Relaxed structures: R-3m AgScO2(0001) on Pca21 Bi2MoO6(100)

10 cells of AgScO2(0001) on 1 of Bi2MoO6(100), with [1-100] along [001]; the film is strained by +1.2% and −1.2% in the plane and +0.2% along its normal. The learned potential PET-MAD placed the film on the substrate, for up to three pairs of terminations. DFT then relaxed up to 6 Å on each side of the interface, with the rest of the substrate held and the rest of the film rigid, and the same atoms of each slab alone.

The interface (30 Ag, 28 Bi, 14 Mo, 144 O and 30 Sc atoms), relaxed in r2SCAN+rVV10:
246
Lattice="5.4732 0 0 0 16.1837 0 0 0 51.84" pbc="T T F"
O 0.641 2.631 6.724
O 3.973 4.407 6.77
Mo 5.419 3.985 7.623
Bi 2.608 1.427 7.66
O 0.845 5.534 7.816
Bi 2.945 6.802 7.854
O 1.353 0.148 8.729
O 2.049 3.17 8.869
O 4.317 8.051 8.931
O 3.936 0.397 8.996
O 1.659 8 9.007
O 4.774 3.413 9.213
O 4.006 11.87 9.378
O 0.697 13.583 9.521
O 3.322 5.587 9.588
Bi 2.605 14.966 9.992
Bi 0.158 6.933 10.208
Bi 5.423 1.206 10.346
Mo 2.899 3.902 10.328
Bi 2.876 9.364 10.33
Mo 5.433 12.153 10.314
O 0.657 10.473 10.473
O 3.328 2.275 10.96
O 1.552 4.372 11.335
O 2 12.529 11.485
O 4.366 8.083 11.64
O 1.579 16.036 11.556
O 1.621 8.087 11.699
O 4.278 16.048 11.701
O 4.264 4.445 11.938
O 4.766 12.605 11.915
O 3.389 10.415 12.636
O 0.501 2.339 12.653
Bi 2.804 1.132 12.945
Bi 0.058 9.381 12.958
Mo 2.824 12.169 12.976
Mo 0.102 4.055 13.104
Bi 2.813 6.828 13.152
Bi 0.018 14.916 13.17
O 0.602 5.826 13.359
O 3.249 13.889 13.428
O 1.467 11.854 14.089
O 2.032 3.781 14.186
O 1.545 0.02 14.374
O 4.35 8.12 14.386
O 4.282 0.02 14.476
O 1.613 8.12 14.464
O 4.769 3.781 14.664
O 4.203 11.854 14.761
O 0.512 13.889 15.422
O 3.339 5.826 15.491
Mo 2.839 4.055 15.746
Bi 0.076 6.828 15.698
Bi 2.755 14.916 15.68
Mo 0.102 12.129 15.841
Bi 0.018 1.268 15.907
Bi 2.813 9.356 15.889
O 0.602 10.358 16.096
O 3.249 2.294 16.166
O 1.467 4.33 16.827
O 2.032 12.403 16.923
O 4.35 8.064 17.123
O 1.545 16.163 17.112
O 1.613 8.064 17.202
O 4.282 16.163 17.213
O 4.769 12.403 17.401
O 4.203 4.33 17.498
O 0.512 2.294 18.159
O 3.339 10.358 18.229
Bi 2.755 1.268 18.417
Bi 0.076 9.356 18.436
Mo 2.839 12.129 18.483
Mo 0.102 4.055 18.578
Bi 2.813 6.828 18.626
Bi 0.018 14.916 18.644
O 0.602 5.826 18.833
O 3.249 13.889 18.903
O 1.467 11.854 19.564
O 2.032 3.781 19.661
O 1.545 0.02 19.849
O 4.282 0.02 19.95
O 1.613 8.12 19.939
O 4.35 8.12 19.86
O 4.769 3.781 20.138
O 4.203 11.854 20.235
O 0.512 13.889 20.896
O 3.339 5.826 20.966
Mo 2.86 4.011 21.198
Bi 0.089 6.888 21.244
Bi 2.727 14.861 21.173
Bi 5.467 1.201 21.334
Bi 2.836 9.388 21.357
Mo 5.469 12.225 21.4
O 3.229 2.19 21.481
O 0.797 10.668 21.826
O 1.425 4.153 22.229
O 4.38 8.22 22.648
O 1.54 16.093 22.638
O 1.639 8.176 22.683
O 4.335 16.028 22.681
O 4.23 4.073 22.813
O 4.554 12.62 22.837
O 1.932 13.134 23.073
O 3.183 10.494 23.759
Bi 2.914 1.238 23.916
Mo 0.114 4.268 23.923
O 0.253 6.037 23.854
Bi 0.255 9.35 24.146
Bi 0.181 14.934 24.111
O 0.681 2.305 24.152
Bi 3.03 7.097 24.19
Mo 2.728 12.118 24.329
O 2.105 4.528 24.673
O 1.693 16.137 25.289
O 4.46 0.15 25.41
O 1.67 8.22 25.367
O 1.383 11.758 25.421
O 3.87 13.007 25.372
O 4.747 4.066 25.454
O 4.434 8.21 25.547
Bi 0.501 1.507 26.204
O 2.834 2.437 26.274
Mo 2.653 4.315 26.353
O 3.459 5.93 26.712
Bi 5.421 6.876 27.094
O 1.175 4.428 27.188
Ag 2.336 8.932 27.22
Ag 3.203 15.934 27.287
Ag 4.354 13.386 27.39
Ag 0.849 11.362 27.469
Ag 4.206 2.885 27.992
O 5.015 7.643 29.032
O 5.075 1.214 29.218
O 2.333 9.31 29.227
O 5.112 10.933 29.216
O 2.334 12.525 29.236
O 5.061 14.115 29.225
O 2.365 15.781 29.229
O 5.022 4.461 29.306
O 2.268 6.072 29.343
O 2.333 2.817 29.354
Sc 3.261 10.947 30.209
Sc 0.497 15.769 30.18
Sc 0.535 2.805 30.327
Sc 3.207 4.479 30.333
Sc 3.171 7.65 30.265
Sc 0.489 9.341 30.285
Sc 0.538 12.549 30.321
Sc 3.227 14.137 30.283
Sc 3.234 1.196 30.366
Sc 0.512 6.01 30.352
O 1.387 1.151 31.316
O 4.157 2.817 31.338
O 4.13 6.123 31.323
O 1.349 7.716 31.292
O 4.151 9.282 31.268
O 1.428 10.892 31.299
O 4.149 12.517 31.308
O 1.402 14.178 31.298
O 4.175 15.741 31.302
O 1.376 4.437 31.352
Ag 1.411 1.201 33.38
Ag 4.148 2.82 33.38
Ag 1.411 4.438 33.38
Ag 4.148 6.056 33.38
Ag 1.411 7.675 33.38
Ag 4.148 9.293 33.38
Ag 1.411 10.911 33.38
Ag 4.148 12.53 33.38
Ag 1.411 14.148 33.38
Ag 4.148 15.767 33.38
O 1.418 1.202 35.449
O 4.154 2.82 35.449
O 1.418 4.438 35.449
O 4.154 6.057 35.449
O 1.418 7.675 35.449
O 4.154 9.293 35.449
O 1.418 10.912 35.449
O 4.154 12.53 35.449
O 1.418 14.149 35.449
O 4.154 15.767 35.449
Sc 5.06 1.201 36.48
Sc 2.324 2.82 36.48
Sc 5.06 4.438 36.48
Sc 2.324 6.056 36.48
Sc 5.06 7.675 36.48
Sc 2.324 9.293 36.48
Sc 5.06 10.911 36.48
Sc 2.324 12.53 36.48
Sc 5.06 14.148 36.48
Sc 2.324 15.767 36.48
O 3.23 1.2 37.512
O 0.493 2.819 37.512
O 3.23 4.437 37.512
O 0.493 6.056 37.512
O 3.23 7.674 37.512
O 0.493 9.292 37.512
O 3.23 10.911 37.512
O 0.493 12.529 37.512
O 3.23 14.147 37.512
O 0.493 15.766 37.512
Ag 3.236 1.201 39.581
Ag 0.499 2.82 39.581
Ag 3.236 4.438 39.581
Ag 0.499 6.056 39.581
Ag 3.236 7.675 39.581
Ag 0.499 9.293 39.581
Ag 3.236 10.911 39.581
Ag 0.499 12.53 39.581
Ag 3.236 14.148 39.581
Ag 0.499 15.767 39.581
O 3.212 1.206 41.635
O 0.532 2.824 41.645
O 3.212 4.442 41.635
O 0.532 6.061 41.645
O 3.212 7.679 41.635
O 0.532 9.298 41.645
O 3.212 10.916 41.635
O 0.532 12.534 41.645
O 3.212 14.153 41.635
O 0.532 15.771 41.645
Sc 4.164 2.826 42.606
Sc 4.164 6.063 42.606
Sc 4.164 9.3 42.606
Sc 4.164 12.536 42.606
Sc 4.164 15.773 42.606
Sc 1.388 1.208 42.718
Sc 1.388 4.444 42.718
Sc 1.388 7.681 42.718
Sc 1.388 10.918 42.718
Sc 1.388 14.155 42.718
O 5.041 1.206 43.657
O 2.334 2.824 43.739
O 5.041 4.443 43.657
O 2.334 6.061 43.739
O 5.041 7.679 43.657
O 2.334 9.298 43.739
O 5.041 10.916 43.657
O 2.334 12.534 43.739
O 5.041 14.153 43.657
O 2.334 15.771 43.739
Ag 3.319 1.204 45.133
Ag 3.319 4.44 45.133
Ag 3.319 7.677 45.133
Ag 3.319 10.914 45.133
Ag 3.319 14.15 45.133

The strained slab of R-3m AgScO2(0001) alone (30 Ag, 60 O and 30 Sc atoms), relaxed in r2SCAN+rVV10:
120
Lattice="5.4732 0 0 0 16.1837 0 0 0 30.72" pbc="T T F"
Ag 1.356 1.165 6.676
Ag 1.357 4.396 6.676
Ag 1.358 7.638 6.676
Ag 1.357 10.871 6.675
Ag 1.358 14.109 6.676
O 2.356 2.781 8.076
O 2.355 6.017 8.074
O 2.356 9.254 8.076
O 2.355 12.491 8.075
O 2.355 15.728 8.075
O 5.142 1.163 8.174
O 5.142 4.399 8.174
O 5.142 7.636 8.174
O 5.142 10.872 8.174
O 5.142 14.109 8.173
Sc 3.312 1.162 9.1
Sc 3.312 4.399 9.1
Sc 3.312 7.636 9.1
Sc 3.312 10.873 9.1
Sc 3.312 14.109 9.1
Sc 0.533 6.017 9.248
Sc 0.533 9.254 9.25
Sc 0.533 12.491 9.248
Sc 0.533 15.727 9.248
Sc 0.533 2.781 9.25
O 1.494 1.162 10.201
O 4.156 2.78 10.185
O 1.494 4.399 10.201
O 4.157 6.017 10.185
O 1.494 7.635 10.201
O 4.156 9.254 10.185
O 1.494 10.873 10.201
O 4.156 12.491 10.185
O 1.494 14.109 10.2
O 4.156 15.727 10.185
Ag 1.459 1.16 12.261
Ag 4.196 2.778 12.261
Ag 1.459 4.397 12.261
Ag 4.196 6.015 12.261
Ag 1.459 7.633 12.261
Ag 4.196 9.252 12.261
Ag 1.459 10.87 12.261
Ag 4.196 12.488 12.261
Ag 1.459 14.107 12.261
Ag 4.196 15.725 12.261
O 1.465 1.16 14.33
O 4.202 2.779 14.33
O 1.465 4.397 14.33
O 4.202 6.015 14.33
O 1.465 7.634 14.33
O 4.202 9.252 14.33
O 1.465 10.87 14.33
O 4.202 12.489 14.33
O 1.465 14.107 14.33
O 4.202 15.725 14.33
Sc 5.108 1.16 15.361
Sc 2.372 2.778 15.361
Sc 5.108 4.396 15.361
Sc 2.372 6.015 15.361
Sc 5.108 7.633 15.361
Sc 2.372 9.252 15.361
Sc 5.108 10.87 15.361
Sc 2.372 12.488 15.361
Sc 5.108 14.107 15.361
Sc 2.372 15.725 15.361
O 3.278 1.159 16.393
O 0.541 2.777 16.393
O 3.278 4.396 16.393
O 0.541 6.014 16.393
O 3.278 7.632 16.393
O 0.541 9.251 16.393
O 3.278 10.869 16.393
O 0.541 12.488 16.393
O 3.278 14.106 16.393
O 0.541 15.724 16.393
Ag 3.283 1.16 18.462
Ag 0.547 2.778 18.462
Ag 3.283 4.397 18.462
Ag 0.547 6.015 18.462
Ag 3.283 7.633 18.462
Ag 0.547 9.252 18.462
Ag 3.283 10.87 18.462
Ag 0.547 12.488 18.462
Ag 3.283 14.107 18.462
Ag 0.547 15.725 18.462
O 3.26 1.164 20.516
O 0.58 2.783 20.526
O 3.26 4.401 20.516
O 0.58 6.019 20.526
O 3.26 7.638 20.516
O 0.58 9.256 20.526
O 3.26 10.874 20.516
O 0.58 12.493 20.526
O 3.26 14.111 20.516
O 0.58 15.73 20.526
Sc 4.211 2.785 21.487
Sc 4.211 6.021 21.487
Sc 4.211 9.258 21.487
Sc 4.211 12.495 21.487
Sc 4.211 15.732 21.487
Sc 1.436 1.166 21.599
Sc 1.436 4.403 21.599
Sc 1.436 7.64 21.599
Sc 1.436 10.876 21.599
Sc 1.436 14.113 21.599
O 5.088 1.164 22.537
O 5.088 4.401 22.537
O 5.088 7.638 22.537
O 5.088 10.875 22.537
O 5.088 14.111 22.537
O 2.382 2.783 22.62
O 2.382 6.019 22.62
O 2.382 9.256 22.62
O 2.382 12.493 22.62
O 2.382 15.73 22.62
Ag 3.367 1.162 24.014
Ag 3.367 4.399 24.014
Ag 3.367 7.636 24.014
Ag 3.367 10.872 24.014
Ag 3.367 14.109 24.014

The interface (30 Ag, 28 Bi, 14 Mo, 144 O and 30 Sc atoms), relaxed in r2SCAN+rVV10:
246
Lattice="5.4732 0 0 0 16.1837 0 0 0 51.2" pbc="T T F"
O 1.624 3.781 6.602
O 3.43 8.178 6.709
O 3.705 16.052 6.8
O 3.981 12.137 6.981
O 3.804 5.355 7.311
O 0.824 13.597 7.283
Bi 5.026 7.144 7.441
Bi 5.065 1.064 7.845
Mo 2.658 4.096 7.913
O 0.509 10.443 7.869
Mo 5.419 12.181 7.933
Bi 2.826 14.689 8.131
Bi 2.803 9.565 8.216
O 3.338 2.436 8.31
O 1.557 4.737 9.148
O 1.487 16.095 9.133
O 1.954 12.257 9.242
O 4.358 8.046 9.262
O 1.628 8.136 9.354
O 4.222 16.116 9.451
O 4.722 12.564 9.561
O 4.208 4.489 9.799
O 0.53 2.418 10.168
Bi 2.562 1.271 10.529
O 3.418 10.359 10.454
Bi 0.109 9.263 10.666
Mo 2.841 12.104 10.741
Mo 0.1 4.115 10.798
Bi 2.722 6.794 10.796
Bi 5.439 14.885 10.911
O 3.192 13.905 11.119
O 0.62 5.869 11.213
O 2.038 3.732 11.883
O 1.507 11.815 11.867
O 1.528 0.029 12.025
O 4.361 8.111 12.048
O 4.282 0.02 12.165
O 1.613 8.12 12.154
O 4.769 3.781 12.354
O 4.203 11.854 12.45
O 0.512 13.889 13.111
O 3.339 5.826 13.181
Mo 2.839 4.055 13.436
Bi 0.076 6.828 13.388
Bi 2.755 14.916 13.37
Mo 0.102 12.129 13.531
Bi 0.018 1.268 13.597
Bi 2.813 9.356 13.579
O 0.602 10.358 13.786
O 3.249 2.294 13.855
O 1.467 4.33 14.516
O 2.032 12.403 14.613
O 4.35 8.064 14.813
O 1.545 16.163 14.801
O 1.613 8.064 14.891
O 4.282 16.163 14.903
O 4.769 12.403 15.091
O 4.203 4.33 15.188
O 0.512 2.294 15.849
O 3.339 10.358 15.918
Bi 2.755 1.268 16.107
Bi 0.076 9.356 16.125
Mo 2.839 12.129 16.173
Mo 0.102 4.055 16.268
Bi 2.813 6.828 16.316
Bi 0.018 14.916 16.334
O 0.602 5.826 16.523
O 3.249 13.889 16.593
O 1.467 11.854 17.253
O 2.032 3.781 17.35
O 1.545 0.02 17.538
O 4.35 8.12 17.55
O 4.282 0.02 17.64
O 1.613 8.12 17.628
O 4.769 3.781 17.828
O 4.203 11.854 17.925
O 0.512 13.889 18.586
O 3.339 5.826 18.655
Bi 2.755 14.916 18.844
Mo 2.839 4.055 18.91
Bi 0.076 6.828 18.863
Mo 0.102 12.129 19.005
Bi 0.018 1.268 19.071
Bi 2.813 9.356 19.053
O 3.249 2.294 19.33
O 0.602 10.358 19.26
O 1.467 4.33 19.991
O 2.032 12.403 20.088
O 4.339 8.03 20.305
O 1.521 16.159 20.266
O 1.618 8.058 20.362
O 4.271 16.179 20.45
O 4.235 4.339 20.612
O 4.77 12.434 20.559
O 3.344 10.297 21.217
O 0.495 2.265 21.311
Bi 2.692 1.306 21.555
Bi 5.458 9.409 21.607
Mo 2.853 12.057 21.637
Mo 0.112 4.042 21.715
Bi 2.826 6.908 21.743
Bi 5.45 14.975 21.882
O 0.646 5.835 22.014
O 3.284 13.73 22.299
O 1.505 11.666 22.675
O 2.027 3.651 22.84
O 1.585 16.154 22.97
O 4.333 8.12 23.101
O 1.625 8.152 23.112
O 4.728 3.873 23.225
O 4.359 11.386 23.23
O 4.318 0.028 23.397
Bi 0.077 6.687 24.141
O 0.636 13.76 24.094
Mo 2.656 4.102 24.472
O 3.237 5.827 24.465
Mo 5.438 12.114 24.453
Bi 2.626 14.973 24.46
Bi 0.053 1.397 24.672
Bi 2.475 9.179 24.855
O 1.103 10.915 25.193
O 3.506 2.772 25.251
O 1.151 4.203 25.371
O 1.477 0.135 25.64
O 0.82 8.176 25.619
O 4.277 12.474 25.679
Ag 5.048 9.307 26.988
Ag 0.065 3.349 27.116
Ag 2.839 11.653 27.128
Ag 0.012 16.144 27.127
Ag 0.141 6.453 27.16
O 3.996 0.181 28.587
O 1.145 1.831 28.623
O 1.16 5.047 28.64
O 3.902 9.917 28.616
O 1.188 11.5 28.622
O 1.126 14.799 28.628
O 3.972 3.433 28.699
O 3.963 6.669 28.694
O 1.138 8.287 28.678
O 3.897 13.139 28.701
Sc 2.086 0.203 29.584
Sc 2.12 3.421 29.602
Sc 2.117 6.669 29.614
Sc 2.05 9.892 29.683
Sc 4.828 11.567 29.67
Sc 2.083 13.173 29.66
Sc 4.814 14.723 29.721
Sc 4.84 1.818 29.771
Sc 4.82 5.033 29.784
Sc 4.836 8.253 29.813
O 0.286 0.185 30.719
O 2.981 1.791 30.695
O 0.308 3.423 30.736
O 2.97 5.045 30.716
O 0.296 6.66 30.742
O 2.974 8.285 30.72
O 0.241 9.926 30.723
O 2.986 11.513 30.709
O 0.268 13.13 30.724
O 2.965 14.801 30.703
Ag 0.268 0.194 32.782
Ag 3.005 1.812 32.782
Ag 0.268 3.43 32.782
Ag 3.005 5.049 32.782
Ag 0.268 6.667 32.782
Ag 3.005 8.286 32.782
Ag 0.268 9.904 32.782
Ag 3.005 11.522 32.782
Ag 0.268 13.141 32.782
Ag 3.005 14.759 32.782
O 0.275 0.194 34.851
O 3.011 1.812 34.851
O 0.275 3.431 34.851
O 3.011 5.049 34.851
O 0.275 6.668 34.851
O 3.011 8.286 34.851
O 0.275 9.904 34.851
O 3.011 11.523 34.851
O 0.275 13.141 34.851
O 3.011 14.759 34.851
Sc 3.917 0.194 35.882
Sc 1.181 1.812 35.882
Sc 3.917 3.43 35.882
Sc 1.181 5.049 35.882
Sc 3.917 6.667 35.882
Sc 1.181 8.285 35.882
Sc 3.917 9.904 35.882
Sc 1.181 11.522 35.882
Sc 3.917 13.14 35.882
Sc 1.181 14.759 35.882
O 2.087 0.193 36.914
O 4.824 1.811 36.914
O 2.087 3.43 36.914
O 4.824 5.048 36.914
O 2.087 6.666 36.914
O 4.824 8.285 36.914
O 2.087 9.903 36.914
O 4.824 11.521 36.914
O 2.087 13.14 36.914
O 4.824 14.758 36.914
Ag 2.093 0.194 38.983
Ag 4.829 1.812 38.983
Ag 2.093 3.43 38.983
Ag 4.829 5.049 38.983
Ag 2.093 6.667 38.983
Ag 4.829 8.286 38.983
Ag 2.093 9.904 38.983
Ag 4.829 11.522 38.983
Ag 2.093 13.141 38.983
Ag 4.829 14.759 38.983
O 2.069 0.198 41.037
O 4.862 1.817 41.047
O 2.069 3.435 41.037
O 4.862 5.053 41.047
O 2.069 6.672 41.037
O 4.862 8.29 41.047
O 2.069 9.908 41.037
O 4.862 11.527 41.047
O 2.069 13.145 41.037
O 4.862 14.764 41.047
Sc 3.021 1.818 42.008
Sc 3.021 5.055 42.008
Sc 3.021 8.292 42.008
Sc 3.021 11.529 42.008
Sc 3.021 14.765 42.008
Sc 0.245 0.2 42.12
Sc 0.245 3.437 42.12
Sc 0.245 6.673 42.12
Sc 0.245 9.91 42.12
Sc 0.245 13.147 42.12
O 3.897 0.198 43.059
O 1.191 1.817 43.141
O 3.897 3.435 43.059
O 1.191 5.053 43.141
O 3.897 6.672 43.059
O 1.191 8.29 43.141
O 3.897 9.908 43.059
O 1.191 11.527 43.141
O 3.897 13.145 43.059
O 1.191 14.764 43.141
Ag 2.176 0.196 44.535
Ag 2.176 3.433 44.535
Ag 2.176 6.669 44.535
Ag 2.176 9.906 44.535
Ag 2.176 13.143 44.535

The interface (30 Ag, 28 Bi, 14 Mo, 144 O and 30 Sc atoms), relaxed in r2SCAN+rVV10:
246
Lattice="5.4732 0 0 0 16.1837 0 0 0 51.84" pbc="T T F"
O 1.388 3.936 6.71
O 3.586 8.004 6.791
O 0.902 16.088 6.823
O 0.733 13.335 7.127
O 3.848 11.896 7.173
O 3.807 5.182 7.404
Bi 5.079 6.893 7.618
Bi 2.241 14.816 7.69
Mo 2.512 4.048 7.989
Mo 5.298 12.094 8.076
Bi 0.128 1.257 8.28
O 2.944 2.338 8.327
Bi 2.868 9.384 8.285
O 0.443 10.417 8.253
O 1.526 4.748 9.31
O 1.915 12.646 9.328
O 4.346 7.994 9.371
O 1.549 16.076 9.392
O 4.31 16.15 9.447
O 1.623 8.059 9.49
O 4.697 12.695 9.652
O 4.221 4.329 9.867
O 0.606 2.365 10.368
O 3.387 10.49 10.364
Bi 2.805 1.182 10.708
Bi 0.122 9.237 10.748
Mo 2.813 12.214 10.777
Mo 0.114 4.093 10.905
Bi 2.712 6.739 10.947
Bi 5.445 14.879 10.977
O 0.563 5.871 11.323
O 3.238 13.934 11.319
O 1.498 11.825 11.895
O 2.051 3.772 11.983
O 1.563 0.031 12.147
O 4.346 8.113 12.149
O 4.282 0.02 12.269
O 1.613 8.12 12.258
O 4.769 3.781 12.457
O 4.203 11.854 12.554
O 0.512 13.889 13.215
O 3.339 5.826 13.285
Mo 2.839 4.055 13.539
Bi 0.076 6.828 13.492
Bi 2.755 14.916 13.473
Mo 0.102 12.129 13.634
Bi 0.018 1.268 13.701
Bi 2.813 9.356 13.682
O 0.602 10.358 13.889
O 3.249 2.294 13.959
O 1.467 4.33 14.62
O 2.032 12.403 14.717
O 4.35 8.064 14.916
O 1.545 16.163 14.905
O 1.613 8.064 14.995
O 4.282 16.163 15.006
O 4.769 12.403 15.194
O 4.203 4.33 15.291
O 0.512 2.294 15.952
O 3.339 10.358 16.022
Bi 2.755 1.268 16.21
Bi 0.076 9.356 16.229
Mo 2.839 12.129 16.276
Mo 0.102 4.055 16.372
Bi 2.813 6.828 16.419
Bi 0.018 14.916 16.438
O 0.602 5.826 16.626
O 3.249 13.889 16.696
O 1.467 11.854 17.357
O 2.032 3.781 17.454
O 1.545 0.02 17.642
O 4.282 0.02 17.743
O 1.613 8.12 17.732
O 4.35 8.12 17.653
O 4.769 3.781 17.931
O 4.203 11.854 18.028
O 0.512 13.889 18.689
O 3.339 5.826 18.759
Bi 2.755 14.916 18.948
Mo 2.839 4.055 19.014
Bi 0.076 6.828 18.966
Mo 0.102 12.129 19.109
Bi 0.018 1.268 19.175
Bi 2.813 9.356 19.156
O 3.249 2.294 19.433
O 0.602 10.358 19.363
O 1.467 4.33 20.094
O 2.032 12.403 20.191
O 4.337 8.041 20.402
O 1.547 16.142 20.419
O 1.616 8.069 20.524
O 4.288 16.147 20.474
O 4.768 12.455 20.666
O 4.211 4.337 20.768
O 3.32 10.314 21.331
O 0.515 2.245 21.355
Bi 2.729 1.326 21.66
Bi 0.015 9.362 21.724
Mo 2.894 12.067 21.725
Mo 0.082 3.977 21.856
Bi 2.838 6.896 21.92
Bi 0.068 14.999 21.892
O 0.648 5.694 22.248
O 3.36 13.827 22.363
O 1.593 11.805 22.848
O 1.992 3.492 23.047
O 4.385 8.027 23.126
O 4.304 0.16 23.185
O 1.579 0.097 23.263
O 4.685 3.582 23.346
O 4.433 11.406 23.265
O 1.653 8.069 23.357
O 0.347 13.893 24.165
Bi 0.136 6.801 24.351
Bi 2.912 14.915 24.361
O 3.251 5.682 24.505
Mo 2.684 3.993 24.614
Mo 5.339 12.225 24.566
Bi 5.312 1.315 24.777
Bi 2.222 9.44 25.263
O 1.115 11.262 25.448
O 3.576 2.626 25.465
O 1.228 4.123 25.583
O 0.354 8.54 25.639
O 4.032 12.486 25.685
O 4.273 16.002 25.741
Ag 3.235 16.142 27.52
Ag 1.394 4.917 27.64
Ag 4.008 3.133 27.658
Ag 1.036 8.711 27.656
Ag 3.839 13.107 27.725
O 4.847 1.583 29.19
O 2.174 3.198 29.216
O 4.906 4.756 29.163
O 2.138 6.387 29.158
O 4.957 8.063 29.202
O 2.111 9.605 29.187
O 4.837 14.506 29.226
O 4.888 11.271 29.251
O 2.181 12.913 29.262
O 2.168 16.133 29.253
Sc 0.293 16.118 30.137
Sc 0.345 3.162 30.247
Sc 0.333 6.435 30.23
Sc 3.09 8.014 30.159
Sc 3.069 11.277 30.192
Sc 0.337 12.88 30.181
Sc 3.057 1.573 30.313
Sc 3.083 4.81 30.266
Sc 0.288 9.69 30.344
Sc 3.047 14.489 30.37
O 1.208 1.548 31.272
O 3.981 3.2 31.288
O 1.236 4.801 31.273
O 3.976 6.426 31.255
O 1.263 8.011 31.276
O 3.913 9.62 31.272
O 1.249 11.277 31.289
O 3.978 12.86 31.297
O 1.185 14.536 31.283
O 3.984 16.151 31.291
Ag 1.235 1.558 33.339
Ag 3.972 3.177 33.339
Ag 1.235 4.795 33.339
Ag 3.972 6.413 33.339
Ag 1.235 8.032 33.339
Ag 3.972 9.65 33.339
Ag 1.235 11.269 33.339
Ag 3.972 12.887 33.339
Ag 1.235 14.505 33.339
Ag 3.972 16.124 33.339
O 1.242 1.559 35.408
O 3.978 3.177 35.408
O 1.242 4.795 35.408
O 3.978 6.414 35.408
O 1.242 8.032 35.408
O 3.978 9.651 35.408
O 1.242 11.269 35.408
O 3.978 12.887 35.408
O 1.242 14.506 35.408
O 3.978 16.124 35.408
Sc 4.884 1.558 36.439
Sc 2.148 3.177 36.439
Sc 4.884 4.795 36.439
Sc 2.148 6.413 36.439
Sc 4.884 8.032 36.439
Sc 2.148 9.65 36.439
Sc 4.884 11.268 36.439
Sc 2.148 12.887 36.439
Sc 4.884 14.505 36.439
Sc 2.148 16.124 36.439
O 3.054 1.558 37.471
O 0.318 3.176 37.471
O 3.054 4.794 37.471
O 0.318 6.413 37.471
O 3.054 8.031 37.471
O 0.318 9.649 37.471
O 3.054 11.268 37.471
O 0.318 12.886 37.471
O 3.054 14.505 37.471
O 0.318 16.123 37.471
Ag 3.06 1.558 39.539
Ag 0.323 3.177 39.539
Ag 3.06 4.795 39.539
Ag 0.323 6.413 39.539
Ag 3.06 8.032 39.539
Ag 0.323 9.65 39.539
Ag 3.06 11.269 39.539
Ag 0.323 12.887 39.539
Ag 3.06 14.505 39.539
Ag 0.323 16.124 39.539
O 3.092 1.563 41.604
O 0.3 3.181 41.594
O 3.092 4.8 41.604
O 0.3 6.418 41.594
O 3.092 8.037 41.604
O 0.3 9.655 41.594
O 3.092 11.273 41.604
O 0.3 12.892 41.594
O 3.092 14.51 41.604
O 0.3 16.128 41.594
Sc 1.251 1.565 42.565
Sc 1.251 4.802 42.565
Sc 1.251 8.038 42.565
Sc 1.251 11.275 42.565
Sc 1.251 14.512 42.565
Sc 3.949 3.183 42.676
Sc 3.949 6.42 42.676
Sc 3.949 9.657 42.676
Sc 3.949 12.893 42.676
Sc 3.949 16.13 42.676
O 2.128 3.181 43.615
O 2.128 6.418 43.615
O 2.128 9.655 43.615
O 2.128 12.892 43.615
O 2.128 16.128 43.615
O 4.895 1.563 43.697
O 4.895 4.8 43.697
O 4.895 8.037 43.697
O 4.895 11.273 43.697
O 4.895 14.51 43.697
Ag 0.407 3.179 45.092
Ag 0.407 6.416 45.092
Ag 0.407 9.653 45.092
Ag 0.407 12.889 45.092
Ag 0.407 16.126 45.092
